Relaxed structures from a DFT study of interstitial Si in Pd2Si (P-62m)

They can include metastable forms and reference structures, such as a clean host or a free molecule. Learned potentials proposed many of the starting structures, and made any amorphous part.

A periodic cell (Pd72Si37), relaxed in r2SCAN:
109
Lattice="0 -11.2088 0 9.7071 5.6044 0 0 0 14.0048" pbc="T T T"
Pd 0.921 -9.781 0.04
Pd 4.014 -7.117 0.041
Pd 4.774 0.081 0.04
Si 3.237 1.867 0.041
Si 0.029 -7.451 0.06
Si 3.202 -1.856 0.06
Si 6.478 3.699 0.061
Si 6.472 -3.737 0.585
Si 3.212 -5.597 1.749
Pd 1.998 -3.379 1.736
Si 0.006 -0.027 1.749
Si 6.492 0.016 1.749
Pd 9.02 -0.042 1.736
Pd 8.399 3.417 1.736
Pd 1.871 -7.762 1.767
Pd 5.763 -5.75 1.777
Pd 8.57 -3.346 1.777
Pd 5.084 -2.117 1.777
Pd 2.551 -0.105 1.767
Pd 5.287 2.259 1.767
Pd 0.904 -9.768 3.505
Si 0.024 -7.449 3.505
Pd 4.034 -7.109 3.505
Pd 1.526 -5.551 3.503
Pd 7.991 -5.577 3.503
Pd 4.12 -4.133 3.504
Si 0.001 -3.737 3.502
Si 6.472 -3.738 3.51
Si 3.204 -1.861 3.505
Pd 0.809 -1.51 3.503
Pd 7.305 -1.503 3.503
Pd 4.772 0.06 3.505
Pd 7.375 1.453 3.503
Si 3.237 1.867 3.505
Si 6.482 3.703 3.505
Pd 1.871 -7.761 5.24
Pd 5.763 -5.746 5.231
Pd 8.566 -3.348 5.231
Pd 5.088 -2.12 5.231
Pd 2.55 -0.106 5.241
Pd 5.289 2.259 5.24
Si 3.211 -5.596 5.258
Pd 1.996 -3.379 5.271
Si 0.006 -0.028 5.258
Si 6.493 0.016 5.258
Pd 9.021 -0.04 5.27
Pd 8.4 3.415 5.271
Si 6.472 -3.737 6.439
Si 0.029 -7.45 6.946
Si 3.202 -1.857 6.947
Si 6.479 3.699 6.947
Pd 0.921 -9.78 6.966
Pd 4.015 -7.117 6.966
Pd 1.525 -5.555 7.029
Pd 7.968 -5.52 7.012
Pd 4.181 -4.141 7.012
Pd 7.269 -1.551 7.012
Pd 0.813 -1.509 7.029
Pd 4.774 0.08 6.966
Pd 7.372 1.455 7.029
Si 3.237 1.867 6.966
Si 0.001 -3.737 7.069
Pd 1.882 -7.79 8.743
Pd 5.762 -5.936 8.731
Pd 8.732 -3.253 8.731
Pd 4.924 -2.023 8.731
Pd 2.57 -0.082 8.743
Pd 5.258 2.264 8.743
Si 3.229 -5.62 8.763
Pd 2.078 -3.373 8.782
Pd 8.986 -0.114 8.782
Si 0.017 0 8.763
Si 6.463 0.012 8.763
Pd 8.354 3.483 8.782
Si 6.472 -3.738 9.147
Pd 0.933 -9.791 10.506
Si 0.034 -7.453 10.505
Pd 4 -7.123 10.505
Pd 1.529 -5.56 10.507
Pd 7.889 -5.409 10.506
Pd 4.316 -4.129 10.506
Si 0.001 -3.737 10.508
Si 3.202 -1.851 10.505
Pd 7.211 -1.675 10.506
Pd 0.815 -1.503 10.506
Pd 4.777 0.096 10.505
Pd 7.366 1.455 10.506
Si 3.237 1.867 10.504
Si 6.474 3.696 10.505
Si 6.472 -3.738 11.879
Si 3.23 -5.621 12.249
Pd 2.079 -3.373 12.231
Pd 8.985 -0.115 12.231
Si 0.018 0 12.249
Si 6.463 0.013 12.249
Pd 8.353 3.484 12.231
Pd 1.882 -7.791 12.268
Pd 5.762 -5.939 12.281
Pd 8.734 -3.252 12.281
Pd 4.922 -2.022 12.281
Pd 2.571 -0.082 12.268
Pd 5.257 2.264 12.268
Si 0.001 -3.737 13.944
Pd 1.525 -5.555 13.983
Pd 7.966 -5.517 14
Pd 4.184 -4.141 13.999
Pd 7.267 -1.554 14
Pd 0.813 -1.509 13.983
Pd 7.372 1.456 13.983

A periodic cell (Pd72Si37), relaxed in r2SCAN:
109
Lattice="0 -11.2088 0 9.7071 5.6044 0 0 0 14.0048" pbc="T T T"
Pd 1.081 -9.733 0.012
Pd 3.975 -7.279 0.012
Pd 8 -5.56 0.012
Pd 1.541 -5.508 0.012
Pd 4.13 -4.149 0.012
Si 0.001 -3.737 0.012
Si 6.472 -3.737 0.012
Si 3.238 -1.908 0.012
Si 9.673 -1.851 0.012
Pd 0.764 -1.518 0.012
Pd 7.287 -1.503 0.012
Pd 4.654 0.196 0.012
Pd 7.404 1.418 0.012
Si 6.505 3.756 0.012
Si 3.236 1.867 1.38
Pd 5.749 -5.719 1.737
Pd 8.55 -3.372 1.737
Pd 5.117 -2.12 1.737
Pd 1.686 -7.626 1.788
Si 3.227 -5.592 1.756
Pd 2.021 -3.34 1.775
Pd 2.526 -0.333 1.787
Pd 9.041 -0.081 1.775
Si 6.489 0 1.756
Pd 5.497 2.352 1.788
Pd 8.353 3.418 1.775
Si 9.701 5.588 1.756
Pd 0.947 -9.746 3.506
Pd 4.031 -7.157 3.506
Pd 7.997 -5.555 3.489
Pd 4.136 -4.149 3.489
Si 6.472 -3.737 3.45
Pd 7.284 -1.508 3.489
Pd 4.731 0.086 3.506
Si 6.5 -7.45 3.572
Pd 1.538 -5.523 3.552
Si 0.001 -3.737 3.552
Si 3.242 -1.905 3.572
Si 9.673 -1.856 3.572
Pd 0.779 -1.513 3.552
Pd 7.392 1.429 3.552
Si 3.236 1.867 4.089
Pd 5.785 -5.645 5.247
Pd 8.468 -3.379 5.247
Pd 5.163 -2.188 5.247
Pd 1.85 -7.722 5.288
Si 3.257 -5.588 5.26
Si 9.682 -5.597 5.26
Pd 2.052 -3.345 5.278
Pd 2.527 -0.144 5.288
Pd 9.022 -0.106 5.278
Si 6.477 -0.027 5.26
Pd 5.332 2.258 5.288
Pd 8.342 3.447 5.278
Pd 0.884 -9.738 7.015
Si 6.495 -7.449 7.015
Pd 4.069 -7.107 7.015
Pd 7.997 -5.55 7.015
Pd 1.536 -5.544 7.015
Pd 4.139 -4.152 7.015
Si 0.001 -3.737 7.015
Si 6.472 -3.737 7.015
Si 3.246 -1.901 7.015
Si 9.675 -1.861 7.015
Pd 0.797 -1.504 7.015
Pd 7.28 -1.51 7.015
Pd 4.755 0.028 7.015
Pd 7.375 1.441 7.015
Si 3.236 1.867 7.016
Pd 1.85 -7.723 8.742
Pd 2.527 -0.143 8.742
Pd 5.332 2.258 8.742
Si 3.257 -5.588 8.769
Pd 5.785 -5.645 8.782
Si 9.682 -5.596 8.77
Pd 8.468 -3.379 8.782
Pd 2.052 -3.345 8.751
Pd 5.163 -2.188 8.782
Pd 9.022 -0.106 8.751
Si 6.477 -0.027 8.769
Pd 8.342 3.448 8.751
Si 3.236 1.867 9.942
Pd 0.946 -9.745 10.523
Si 6.5 -7.45 10.458
Pd 4.032 -7.157 10.524
Pd 7.997 -5.555 10.54
Pd 1.538 -5.523 10.478
Pd 4.136 -4.149 10.54
Si 0.001 -3.737 10.477
Si 3.243 -1.905 10.458
Si 9.673 -1.856 10.458
Pd 0.779 -1.513 10.478
Pd 7.284 -1.508 10.54
Pd 4.731 0.086 10.524
Pd 7.392 1.429 10.478
Si 6.472 -3.737 10.579
Pd 1.687 -7.627 12.242
Pd 2.526 -0.332 12.242
Pd 5.497 2.352 12.242
Pd 5.749 -5.719 12.293
Si 3.227 -5.592 12.274
Pd 8.55 -3.372 12.293
Pd 2.022 -3.34 12.255
Pd 5.117 -2.12 12.293
Pd 9.041 -0.082 12.255
Si 6.489 0 12.274
Pd 8.353 3.419 12.255
Si 9.701 5.588 12.274
Si 3.236 1.867 12.652

A periodic cell (Pd72Si37), relaxed in r2SCAN:
109
Lattice="0 -11.2088 0 9.7071 5.6044 0 0 0 14.0048" pbc="T T T"
Pd 0.874 -9.722 0.006
Si 0.016 -7.469 0
Si 0.017 -3.741 0
Si 3.234 -1.841 0.017
Pd 0.874 -1.488 0.008
Pd 4.775 -0.002 0.039
Si 3.233 1.837 0.015
Pd 5.872 -5.614 1.059
Pd 1.966 -7.813 1.744
Si 3.261 -5.606 1.703
Si 9.65 -5.605 1.703
Pd 1.966 -3.398 1.745
Pd 8.347 -3.441 1.709
Pd 2.538 0 1.748
Si 6.492 0.001 1.726
Pd 9.058 0 1.694
Pd 8.343 3.442 1.708
Pd 5.261 -2.257 1.779
Pd 5.267 2.26 1.774
Si 5.64 -5.601 3.217
Si 0.039 -7.472 3.445
Si 0.039 -3.738 3.444
Pd 0.814 -9.748 3.463
Pd 1.551 -5.606 3.455
Pd 7.973 -5.604 3.52
Si 3.193 -1.791 3.464
Pd 0.813 -1.462 3.461
Pd 7.411 -1.393 3.494
Pd 4.785 0.002 3.477
Pd 7.411 1.393 3.494
Si 3.193 1.792 3.465
Pd 3.993 -7.173 3.626
Pd 3.99 -4.035 3.631
Si 6.553 -3.501 3.679
Si 6.553 3.503 3.673
Pd 2.539 -0.002 5.232
Pd 1.775 -7.767 5.284
Si 3.081 -5.606 5.33
Pd 1.771 -3.445 5.285
Pd 8.486 -3.369 5.256
Pd 5.215 -2.158 5.269
Si 0.022 -0.001 5.263
Si 6.5 0.001 5.279
Pd 9.085 -0.001 5.302
Pd 5.218 2.162 5.269
Pd 8.485 3.368 5.255
Pd 5.744 -5.609 5.51
Pd 0.844 -9.743 7.026
Pd 4.043 -7.138 6.998
Pd 8.014 -5.605 7.014
Pd 4.045 -4.073 6.995
Si 3.21 -1.842 7.017
Pd 0.844 -1.467 7.026
Pd 7.337 -1.486 7.012
Pd 4.758 0.001 7.007
Pd 7.338 1.484 7.012
Si 3.21 1.841 7.018
Pd 1.507 -5.606 7.119
Si 6.463 -3.713 7.083
Si 9.705 -1.876 7.081
Si 9.705 1.875 7.081
Si 6.464 3.711 7.086
Pd 5.777 -5.605 8.729
Pd 5.194 -2.207 8.746
Pd 2.557 -0.001 8.733
Pd 5.195 2.204 8.749
Pd 1.985 -7.837 8.767
Si 3.277 -5.605 8.76
Si 9.683 -5.605 8.767
Pd 1.989 -3.372 8.765
Pd 8.416 -3.41 8.772
Si 6.46 -0.001 8.751
Pd 8.982 0 8.772
Pd 8.416 3.408 8.773
Pd 1.527 -5.604 10.438
Pd 0.878 -9.74 10.463
Si 0.003 -7.464 10.452
Pd 4.101 -7.096 10.513
Pd 7.992 -5.606 10.548
Pd 4.102 -4.115 10.512
Si 0.004 -3.746 10.453
Si 6.478 -3.731 10.513
Si 3.24 -1.869 10.481
Pd 0.879 -1.472 10.463
Pd 7.313 -1.485 10.498
Pd 4.757 -0.002 10.472
Pd 7.314 1.483 10.501
Si 3.239 1.866 10.48
Si 6.477 3.729 10.512
Pd 1.867 -7.784 12.201
Si 3.172 -5.604 12.218
Pd 5.748 -5.605 12.234
Pd 1.875 -3.423 12.204
Pd 8.552 -3.316 12.214
Pd 5.168 -2.157 12.235
Si 0.129 -0.001 12.198
Si 6.467 -0.003 12.234
Pd 9.039 -0.005 12.218
Pd 5.165 2.151 12.234
Pd 8.554 3.315 12.215
Pd 2.587 -0.001 12.26
Si 6.516 -3.67 13.726
Si 6.516 3.663 13.715
Pd 8.133 -5.604 13.798
Pd 4.027 -7.161 13.916
Pd 4.033 -4.053 13.922
Pd 1.535 -5.604 13.99
Pd 7.34 -1.467 13.98
Pd 7.342 1.462 13.976

A periodic cell (Pd72Si37), relaxed in r2SCAN:
109
Lattice="0 -11.2088 0 9.7071 5.6044 0 0 0 14.0048" pbc="T T T"
Si 6.472 -3.737 1.37
Si 3.229 -5.62 1.74
Pd 2.079 -3.372 1.722
Pd 8.985 -0.114 1.722
Si 0.018 0.001 1.74
Si 6.463 0.013 1.74
Pd 8.353 3.485 1.722
Pd 1.882 -7.79 1.759
Pd 5.762 -5.938 1.772
Pd 8.733 -3.252 1.772
Pd 4.921 -2.021 1.772
Pd 2.57 -0.081 1.759
Pd 5.257 2.265 1.759
Si 0.001 -3.737 3.435
Pd 0.921 -9.78 3.536
Pd 4.014 -7.117 3.536
Pd 1.525 -5.554 3.474
Pd 7.966 -5.517 3.49
Pd 4.184 -4.141 3.491
Pd 7.267 -1.553 3.491
Pd 0.813 -1.508 3.474
Pd 4.774 0.082 3.536
Pd 7.372 1.456 3.474
Si 3.237 1.868 3.536
Si 0.029 -7.45 3.557
Si 3.202 -1.856 3.557
Si 6.478 3.7 3.556
Si 6.472 -3.737 4.08
Si 3.212 -5.596 5.245
Pd 1.998 -3.378 5.232
Si 0.006 -0.027 5.245
Si 6.492 0.017 5.245
Pd 9.02 -0.041 5.232
Pd 8.399 3.418 5.232
Pd 1.871 -7.761 5.263
Pd 5.763 -5.749 5.273
Pd 8.569 -3.345 5.273
Pd 5.085 -2.116 5.273
Pd 2.551 -0.105 5.263
Pd 5.288 2.26 5.263
Pd 0.904 -9.768 7
Si 0.024 -7.449 7
Pd 4.033 -7.108 7
Pd 7.991 -5.576 7
Pd 1.526 -5.55 6.999
Pd 4.121 -4.133 6.999
Si 0.001 -3.737 6.999
Si 6.472 -3.737 7.005
Si 3.204 -1.861 7
Pd 0.809 -1.509 6.999
Pd 7.306 -1.502 6.999
Pd 4.772 0.061 7
Pd 7.375 1.453 6.999
Si 3.237 1.868 7.001
Si 6.482 3.703 7
Pd 1.87 -7.76 8.736
Pd 5.763 -5.746 8.727
Pd 8.567 -3.346 8.727
Pd 5.087 -2.118 8.727
Pd 2.551 -0.106 8.736
Pd 5.288 2.26 8.736
Si 3.211 -5.596 8.754
Pd 1.997 -3.378 8.767
Si 0.006 -0.027 8.754
Si 6.493 0.017 8.754
Pd 9.021 -0.04 8.767
Pd 8.4 3.416 8.767
Si 6.472 -3.737 9.932
Si 0.029 -7.45 10.443
Si 3.202 -1.856 10.443
Si 6.479 3.7 10.442
Pd 0.921 -9.779 10.462
Pd 4.015 -7.117 10.462
Pd 1.525 -5.554 10.525
Pd 7.968 -5.519 10.508
Pd 4.182 -4.141 10.508
Pd 7.268 -1.551 10.508
Pd 0.813 -1.508 10.525
Pd 4.774 0.081 10.462
Pd 7.372 1.456 10.525
Si 3.237 1.867 10.462
Si 0.001 -3.737 10.564
Pd 1.882 -7.789 12.239
Pd 5.762 -5.936 12.227
Pd 8.732 -3.253 12.226
Pd 4.923 -2.022 12.226
Pd 2.57 -0.081 12.239
Pd 5.257 2.265 12.239
Si 3.23 -5.62 12.259
Pd 2.078 -3.372 12.278
Pd 8.985 -0.113 12.278
Si 0.017 0.001 12.259
Si 6.463 0.013 12.259
Pd 8.354 3.484 12.278
Si 6.472 -3.737 12.641
Pd 0.933 -9.79 14.001
Si 0.034 -7.452 14.001
Pd 3.999 -7.122 14.002
Pd 1.529 -5.559 14.002
Pd 7.89 -5.408 14.003
Pd 4.317 -4.129 14.002
Si 0.001 -3.737 14.003
Si 3.202 -1.851 14.001
Pd 7.211 -1.674 14.002
Pd 0.816 -1.502 14.002
Pd 4.777 0.097 14.001
Pd 7.366 1.456 14.002
Si 3.237 1.867 14.001
Si 6.474 3.697 14.001

A periodic cell (Pd90Si46), relaxed in r2SCAN:
136
Lattice="0 -11.2088 0 9.7071 5.6044 0 0 0 17.506" pbc="T T T"
Pd 0.889 -9.737 -0.001
Pd 4.067 -7.11 0
Si 6.472 -3.737 0.009
Pd 4.753 0.033 0
Pd 1.814 -7.701 1.722
Si 3.247 -5.587 1.746
Si 9.687 -5.604 1.746
Pd 2.04 -3.345 1.725
Pd 2.528 -0.183 1.721
Pd 9.028 -0.094 1.725
Si 6.482 -0.019 1.746
Pd 5.368 2.279 1.722
Pd 8.35 3.438 1.725
Pd 5.779 -5.655 1.758
Pd 8.482 -3.378 1.758
Pd 5.157 -2.176 1.758
Si 3.237 1.868 2.794
Si 6.502 -7.45 3.434
Si 0.001 -3.736 3.447
Si 3.242 -1.905 3.435
Si 9.674 -1.854 3.435
Pd 0.969 -9.746 3.498
Pd 4.02 -7.174 3.498
Pd 7.997 -5.554 3.513
Pd 1.54 -5.515 3.465
Pd 4.136 -4.148 3.513
Si 6.472 -3.736 3.526
Pd 0.772 -1.514 3.465
Pd 7.284 -1.508 3.513
Pd 4.721 0.107 3.498
Pd 7.398 1.424 3.465
Pd 1.681 -7.624 5.224
Pd 2.032 -3.333 5.238
Pd 2.528 -0.338 5.225
Pd 9.042 -0.093 5.238
Pd 5.502 2.357 5.224
Pd 8.343 3.425 5.238
Pd 5.747 -5.727 5.264
Si 3.232 -5.594 5.252
Pd 8.559 -3.369 5.265
Pd 5.111 -2.113 5.265
Si 6.484 -0.001 5.252
Si 9.702 5.594 5.252
Si 3.237 1.868 5.592
Pd 1.087 -9.734 6.997
Si 6.505 -7.449 6.997
Pd 3.971 -7.283 6.996
Pd 7.999 -5.551 6.996
Pd 1.545 -5.502 6.997
Pd 4.137 -4.152 6.996
Si 0.001 -3.737 6.999
Si 6.472 -3.736 6.996
Si 3.241 -1.908 6.997
Si 9.671 -1.852 6.997
Pd 0.758 -1.516 6.997
Pd 7.281 -1.507 6.997
Pd 4.652 0.203 6.997
Pd 7.407 1.414 6.997
Si 3.237 1.868 8.391
Pd 5.747 -5.727 8.728
Si 3.232 -5.594 8.741
Pd 8.558 -3.369 8.728
Pd 5.112 -2.114 8.728
Si 6.484 -0.001 8.741
Si 9.701 5.594 8.742
Pd 1.682 -7.625 8.769
Pd 2.032 -3.334 8.755
Pd 2.527 -0.337 8.77
Pd 9.041 -0.093 8.755
Pd 5.501 2.356 8.769
Pd 8.343 3.426 8.755
Pd 0.966 -9.746 10.495
Pd 4.021 -7.172 10.495
Pd 7.997 -5.554 10.48
Pd 1.54 -5.516 10.528
Pd 4.136 -4.148 10.48
Si 0.001 -3.737 10.547
Si 6.472 -3.736 10.466
Pd 0.772 -1.514 10.528
Pd 7.284 -1.507 10.48
Pd 4.723 0.104 10.495
Pd 7.397 1.425 10.528
Si 6.501 -7.451 10.559
Si 3.241 -1.905 10.559
Si 9.674 -1.855 10.56
Si 3.237 1.868 11.183
Pd 5.779 -5.654 12.236
Si 3.248 -5.587 12.247
Si 9.687 -5.604 12.247
Pd 8.479 -3.378 12.236
Pd 5.158 -2.178 12.236
Si 6.482 -0.019 12.247
Pd 1.819 -7.704 12.272
Pd 2.04 -3.346 12.268
Pd 2.528 -0.179 12.271
Pd 9.027 -0.093 12.268
Pd 5.363 2.277 12.272
Pd 8.35 3.438 12.268
Pd 0.888 -9.737 13.994
Si 6.489 -7.458 14.039
Pd 4.068 -7.109 13.994
Pd 1.533 -5.555 14.018
Pd 7.998 -5.561 13.998
Pd 4.129 -4.146 13.998
Si 0.001 -3.737 14.032
Si 6.472 -3.737 13.987
Si 3.241 -1.891 14.039
Si 9.686 -1.861 14.039
Pd 0.809 -1.5 14.018
Pd 7.289 -1.503 13.998
Pd 4.753 0.032 13.994
Pd 7.367 1.45 14.018
Si 3.236 1.868 14.148
Pd 1.915 -7.77 15.749
Si 3.252 -5.601 15.75
Si 9.697 -5.593 15.749
Pd 2.03 -3.363 15.749
Pd 8.461 -3.378 15.75
Pd 5.167 -2.193 15.75
Pd 2.537 -0.063 15.749
Pd 9.017 -0.076 15.749
Si 6.468 -0.016 15.75
Pd 5.258 2.227 15.75
Pd 8.37 3.439 15.75
Pd 5.788 -5.638 15.75
Si 3.237 1.868 17.342
Si 6.49 -7.458 17.459
Pd 1.533 -5.554 17.481
Pd 7.998 -5.561 17.502
Pd 4.129 -4.146 17.502
Si 0.001 -3.736 17.466
Si 3.241 -1.891 17.459
Si 9.686 -1.861 17.459
Pd 0.809 -1.5 17.48
Pd 7.289 -1.503 17.502
Pd 7.368 1.449 17.48

A periodic cell (Pd90Si46), relaxed in r2SCAN:
136
Lattice="0 -11.2088 0 9.7071 5.6044 0 0 0 17.506" pbc="T T T"
Pd 1.524 -5.552 0.011
Pd 7.912 -5.438 0.006
Pd 4.276 -4.137 0.006
Pd 7.22 -1.638 0.006
Pd 0.806 -1.509 0.011
Pd 7.37 1.452 0.011
Si 9.705 1.867 0.013
Pd 1.869 -7.786 1.747
Pd 5.758 -5.965 1.746
Si 3.23 -5.618 1.749
Pd 8.754 -3.239 1.746
Pd 4.895 -2.009 1.746
Pd 2.568 -0.093 1.747
Si 0.01 0.002 1.749
Si 6.46 0.007 1.749
Pd 5.263 2.271 1.747
Si 6.469 -3.738 1.784
Pd 2.098 -3.369 1.75
Pd 8.974 -0.136 1.75
Pd 8.335 3.501 1.75
Pd 0.932 -9.795 3.515
Si 0.03 -7.449 3.528
Pd 3.992 -7.123 3.515
Pd 1.524 -5.552 3.488
Pd 7.903 -5.427 3.491
Pd 4.289 -4.135 3.491
Si 3.196 -1.854 3.529
Pd 7.215 -1.651 3.491
Pd 0.806 -1.509 3.487
Pd 4.776 0.1 3.515
Pd 7.37 1.452 3.488
Si 3.233 1.867 3.53
Si 9.705 1.867 3.487
Si 6.474 3.695 3.529
Si 6.469 -3.738 4.608
Si 3.22 -5.61 5.242
Pd 2.053 -3.373 5.228
Pd 8.992 -0.096 5.227
Si 0.007 -0.011 5.242
Si 6.472 0.012 5.242
Pd 8.361 3.465 5.227
Pd 1.867 -7.777 5.265
Pd 5.76 -5.892 5.277
Pd 8.69 -3.274 5.277
Pd 4.957 -2.046 5.277
Pd 2.561 -0.099 5.265
Pd 5.271 2.267 5.265
Pd 0.911 -9.775 7.031
Pd 4.02 -7.114 7.031
Pd 1.523 -5.557 6.987
Pd 7.976 -5.542 6.997
Pd 4.153 -4.141 6.997
Pd 0.811 -1.507 6.988
Pd 7.278 -1.53 6.997
Pd 4.769 0.072 7.031
Pd 7.366 1.456 6.987
Si 3.233 1.867 7.05
Si 9.705 1.867 6.97
Si 0.022 -7.455 7.065
Si 3.205 -1.857 7.065
Si 6.473 3.704 7.064
Si 6.469 -3.738 7.422
Pd 1.99 -3.379 8.744
Pd 9.019 -0.038 8.744
Pd 8.398 3.413 8.744
Pd 1.886 -7.77 8.765
Pd 5.765 -5.713 8.764
Si 3.216 -5.599 8.751
Pd 8.532 -3.36 8.764
Pd 5.111 -2.14 8.764
Pd 2.546 -0.086 8.765
Si 0 -0.019 8.751
Si 6.483 0.01 8.751
Pd 5.269 2.248 8.765
Pd 0.887 -9.756 10.503
Si 0.013 -7.459 10.506
Pd 4.049 -7.103 10.503
Pd 1.525 -5.562 10.502
Pd 7.987 -5.58 10.501
Pd 4.115 -4.131 10.5
Si 6.469 -3.738 10.514
Si 3.212 -1.864 10.505
Pd 0.814 -1.503 10.501
Pd 7.306 -1.502 10.501
Pd 4.765 0.041 10.503
Pd 7.361 1.457 10.501
Si 3.233 1.867 10.505
Si 9.705 1.867 10.5
Si 6.475 3.714 10.506
Pd 1.888 -7.77 12.24
Pd 5.766 -5.7 12.242
Pd 8.521 -3.365 12.242
Pd 5.121 -2.147 12.242
Pd 2.545 -0.085 12.24
Pd 5.267 2.246 12.24
Si 3.218 -5.598 12.252
Pd 1.989 -3.379 12.257
Si 6.483 0.008 12.252
Pd 9.019 -0.037 12.257
Pd 8.399 3.412 12.257
Si 9.706 5.585 12.252
Si 6.469 -3.738 13.635
Si 0.021 -7.456 13.94
Si 3.206 -1.858 13.94
Si 6.473 3.706 13.939
Pd 0.908 -9.772 13.973
Pd 4.024 -7.113 13.973
Pd 1.523 -5.558 14.013
Pd 7.979 -5.549 14.006
Pd 4.145 -4.14 14.006
Pd 0.812 -1.507 14.013
Pd 7.282 -1.524 14.006
Pd 4.769 0.068 13.973
Pd 7.365 1.456 14.013
Si 3.233 1.867 13.954
Si 9.705 1.867 14.031
Pd 1.867 -7.776 15.737
Pd 5.76 -5.877 15.725
Pd 8.676 -3.282 15.725
Pd 4.971 -2.054 15.725
Pd 2.56 -0.1 15.737
Pd 5.273 2.267 15.737
Si 3.218 -5.609 15.76
Pd 2.046 -3.374 15.775
Pd 8.995 -0.089 15.774
Si 0.007 -0.013 15.76
Si 6.474 0.013 15.76
Pd 8.365 3.459 15.775
Si 6.469 -3.738 16.464
Pd 0.931 -9.794 17.484
Si 0.029 -7.449 17.468
Pd 3.993 -7.123 17.484
Si 3.196 -1.855 17.468
Pd 4.775 0.099 17.484
Si 3.233 1.867 17.469
Si 6.474 3.695 17.468

A periodic cell (Pd90Si46), relaxed in r2SCAN:
136
Lattice="0 -11.2088 0 9.7071 5.6044 0 0 0 17.506" pbc="T T T"
Si 0.002 -11.205 1.718
Pd 2.001 -7.845 1.729
Si 3.207 -5.619 1.718
Pd 5.755 -5.433 1.693
Pd 1.869 -3.452 1.696
Pd 8.383 -3.444 1.729
Pd 5.268 -2.275 1.696
Si 6.474 -0.032 1.718
Pd 9.005 0.038 1.729
Pd 2.547 0.08 1.696
Pd 5.039 2.081 1.693
Pd 8.596 3.309 1.693
Si 6.463 3.722 2.759
Pd 3.998 -4.104 3.437
Si 0.021 -3.773 3.406
Si 6.468 -3.714 3.406
Si 3.228 -1.883 3.418
Pd 0.918 -1.439 3.437
Pd 4.766 -0.104 3.437
Si 3.193 1.84 3.406
Pd 0.803 -9.716 3.484
Pd 4.197 -7.082 3.469
Pd 1.517 -5.669 3.484
Pd 7.947 -5.727 3.469
Si 9.699 -1.882 3.496
Pd 7.363 -1.47 3.484
Pd 7.245 1.557 3.47
Pd 2.079 -7.854 5.235
Si 3.221 -5.609 5.223
Pd 5.754 -5.28 5.196
Pd 8.337 -3.506 5.235
Pd 1.864 -3.439 5.209
Pd 5.259 -2.286 5.209
Si 0.004 -0.014 5.223
Si 6.458 -0.025 5.223
Pd 2.561 0.079 5.209
Pd 8.974 0.109 5.235
Pd 4.906 2.005 5.196
Pd 8.729 3.232 5.196
Si 6.463 3.722 5.559
Pd 0.8 -9.716 6.967
Pd 4.314 -7.094 6.967
Pd 7.878 -5.822 6.967
Pd 1.519 -5.672 6.967
Pd 3.985 -4.102 6.968
Si 0.025 -3.774 6.969
Si 6.468 -3.711 6.969
Si 3.228 -1.883 6.968
Si 9.699 -1.882 6.967
Pd 7.364 -1.467 6.967
Pd 0.927 -1.428 6.968
Pd 4.771 -0.117 6.968
Pd 7.197 1.664 6.967
Si 3.191 1.837 6.969
Si 6.463 3.721 8.358
Pd 2.077 -7.854 8.699
Si 3.221 -5.609 8.712
Pd 5.754 -5.283 8.741
Pd 8.338 -3.505 8.699
Pd 1.863 -3.44 8.727
Pd 5.26 -2.286 8.727
Si 0.003 -0.013 8.712
Si 6.458 -0.025 8.712
Pd 2.561 0.079 8.727
Pd 8.974 0.107 8.699
Pd 4.908 2.006 8.741
Pd 8.727 3.234 8.741
Si 9.699 -1.882 10.438
Pd 0.803 -9.716 10.452
Pd 4.192 -7.082 10.466
Pd 1.517 -5.669 10.452
Pd 7.95 -5.723 10.466
Pd 3.999 -4.105 10.499
Si 0.021 -3.773 10.53
Si 6.468 -3.714 10.53
Si 3.228 -1.883 10.517
Pd 7.363 -1.471 10.452
Pd 0.917 -1.439 10.499
Pd 4.766 -0.103 10.499
Pd 7.247 1.553 10.466
Si 3.193 1.84 10.53
Si 6.463 3.722 11.154
Si 0.002 -11.205 12.218
Pd 1.998 -7.845 12.207
Si 3.207 -5.619 12.218
Pd 5.755 -5.44 12.242
Pd 1.87 -3.452 12.239
Pd 8.385 -3.441 12.207
Pd 5.267 -2.274 12.239
Si 6.475 -0.032 12.218
Pd 9.006 0.036 12.207
Pd 2.547 0.079 12.239
Pd 5.045 2.085 12.242
Pd 8.59 3.312 12.242
Pd 0.809 -9.721 13.969
Pd 4.115 -7.091 13.965
Pd 1.518 -5.662 13.969
Pd 7.98 -5.651 13.965
Pd 4.036 -4.119 13.989
Si 0.009 -3.765 14.009
Si 6.468 -3.728 14.01
Si 3.228 -1.883 14.002
Si 9.699 -1.882 13.957
Pd 0.886 -1.464 13.989
Pd 7.356 -1.472 13.969
Pd 4.76 -0.064 13.989
Pd 7.294 1.491 13.965
Si 3.206 1.846 14.01
Si 6.463 3.722 14.12
Pd 1.98 -7.845 15.721
Si 3.217 -5.63 15.721
Pd 5.764 -5.556 15.72
Si 9.695 -5.604 15.721
Pd 1.889 -3.453 15.72
Pd 8.394 -3.426 15.721
Pd 5.258 -2.256 15.72
Si 6.479 -0.018 15.721
Pd 9.015 0.02 15.721
Pd 2.536 0.062 15.72
Pd 5.14 2.15 15.72
Pd 8.486 3.362 15.72
Si 6.463 3.722 17.31
Si 0.009 -3.765 17.43
Si 6.468 -3.728 17.429
Si 3.228 -1.882 17.437
Si 3.205 1.846 17.429
Pd 0.808 -9.721 17.473
Pd 4.116 -7.091 17.477
Pd 1.518 -5.662 17.473
Pd 7.98 -5.652 17.477
Pd 4.035 -4.118 17.451
Si 9.699 -1.882 17.485
Pd 0.887 -1.464 17.451
Pd 7.356 -1.472 17.473
Pd 4.76 -0.065 17.451
Pd 7.293 1.492 17.477
